Relaxed surfaces of Hf6RePb2 (P-62m)

Miller indices refer to the conventional cell with roughly a = 8.1 Å, c = 3.5 Å. A slab's termination, or an adsorbate's site, needn't be the most stable one. Unless it was free, the lattice is the bulk crystal's, which may come from another functional.

A (10-10) slab (12 Hf, 4 Pb and 2 Re atoms), relaxed in r2SCAN+rVV10:
18
Lattice="3.4537 0 0 0 8.0755 0 0 0 27.2371" pbc="T T F"
Pb 1.727 8.056 7.615
Hf 0 5.506 7.738
Hf 1.727 2.868 8.388
Re 0 4.078 10.007
Hf 0 0.911 10.134
Hf 1.727 6.146 10.194
Hf 1.727 3.077 11.833
Pb 1.727 0.057 12.498
Hf 0 5.64 12.802
Hf 0 1.602 14.435
Pb 1.727 4.095 14.74
Hf 1.727 7.115 15.404
Hf 1.727 2.108 17.043
Hf 0 4.949 17.103
Re 0 0.04 17.23
Hf 1.727 6.906 18.849
Hf 0 1.468 19.499
Pb 1.727 4.019 19.622

A (11-20) slab (18 Hf, 6 Pb and 3 Re atoms), relaxed in r2SCAN+rVV10 with the first 9 atoms held:
27
Lattice="3.4537 0 0 0 13.9872 0 0 0 26.1402" pbc="T T F"
Hf 1.727 6.994 11.538
Hf 0 4.372 12.067
Hf 0 9.615 12.067
Hf 0 0 12.57
Pb 1.727 2.331 13.581
Re 0 6.994 13.581
Pb 1.727 11.656 13.581
Hf 1.727 5.224 14.602
Hf 1.727 8.763 14.602
Hf 1.727 0 7.442
Hf 0 2.449 8.152
Hf 0 11.538 8.152
Hf 0 6.994 9.099
Pb 1.727 4.609 9.415
Pb 1.727 9.378 9.415
Re 0 0 9.502
Hf 1.727 1.755 10.617
Hf 1.727 12.232 10.617
Hf 1.727 0 15.614
Hf 0 2.696 16.057
Hf 0 11.291 16.057
Hf 0 6.994 16.501
Re 0 0 17.635
Pb 1.727 4.751 17.812
Pb 1.727 9.236 17.812
Hf 1.727 1.817 18.433
Hf 1.727 12.171 18.433

A (21-30) slab (24 Hf, 8 Pb and 4 Re atoms), relaxed in r2SCAN+rVV10 with the first 13 atoms held:
36
Lattice="3.4537 0 0 0 21.3658 0 0 0 26.2739" pbc="T T F"
Hf 0 6.296 11.159
Pb 1.727 13.735 11.269
Re 0 9.157 12.15
Hf 0 2.098 12.479
Hf 1.727 11.087 12.818
Hf 1.727 16.401 12.787
Hf 0 19.076 12.811
Pb 1.727 4.578 13.031
Hf 1.727 7.612 13.487
Hf 0 13.927 13.802
Pb 1.727 0 13.912
Re 0 16.787 14.793
Hf 0 9.729 15.122
Hf 1.727 1.48 7.463
Hf 0 3.947 7.636
Pb 1.727 6.325 8.465
Hf 0 20.37 8.626
Re 0 1.538 9.491
Hf 1.727 8.813 10.115
Hf 1.727 3.536 10.156
Pb 1.727 18.381 10.228
Hf 0 11.379 10.362
Hf 0 15.969 10.383
Hf 1.727 0.03 10.916
Hf 0 5.404 15.4
Hf 1.727 2.674 15.462
Hf 1.727 18.758 15.46
Pb 1.727 12.198 15.877
Hf 1.727 15.194 16.103
Hf 0 0.096 16.434
Pb 1.727 7.745 16.753
Re 0 3.055 17.45
Hf 0 17.408 17.532
Hf 1.727 4.989 17.902
Pb 1.727 19.775 18.526
Hf 1.727 1.442 18.596

A (11-21) slab (24 Hf, 8 Pb and 4 Re atoms), relaxed in r2SCAN+rVV10 with the first 18 atoms held:
36
Lattice="8.7831 0 0 -2.3544 8.4616 0 0 0 24.186" pbc="T T F"
Pb 7.108 5.502 10.125
Pb 3.395 8.322 10.125
Hf 5.5 2.905 10.453
Hf 1.324 6.077 10.453
Hf 2.976 0.993 10.789
Hf 0.159 3.134 10.789
Hf 6.395 8.417 10.78
Re 2.716 3.575 11.437
Hf 4.335 5.705 11.421
Pb 7.108 1.648 12.749
Pb -0.317 7.289 12.749
Hf 6.858 4.693 13.078
Hf 2.683 7.865 13.078
Hf 1.324 1.743 13.405
Hf 4.335 2.78 13.413
Hf 1.517 4.921 13.413
Hf 5.693 7.493 14.046
Re 4.074 5.363 14.061
Pb 5.863 3.753 7.321
Pb 2.044 6.654 7.321
Hf 4.113 1.222 7.946
Hf 0.074 4.29 7.946
Hf 7.722 1.346 8.252
Hf 4.99 6.568 8.345
Hf -0.774 7.8 8.252
Re 1.449 1.907 8.705
Hf 3.093 4.071 8.79
Hf 6.489 1.257 15.578
Hf -0.528 6.588 15.578
Pb 3.615 0.697 15.845
Hf 2.745 3.614 15.807
Pb -0.298 3.669 15.845
Hf 5.737 4.861 15.98
Hf 3.145 6.83 15.98
Hf 0.709 0.933 16.268
Re 5.709 7.514 16.685
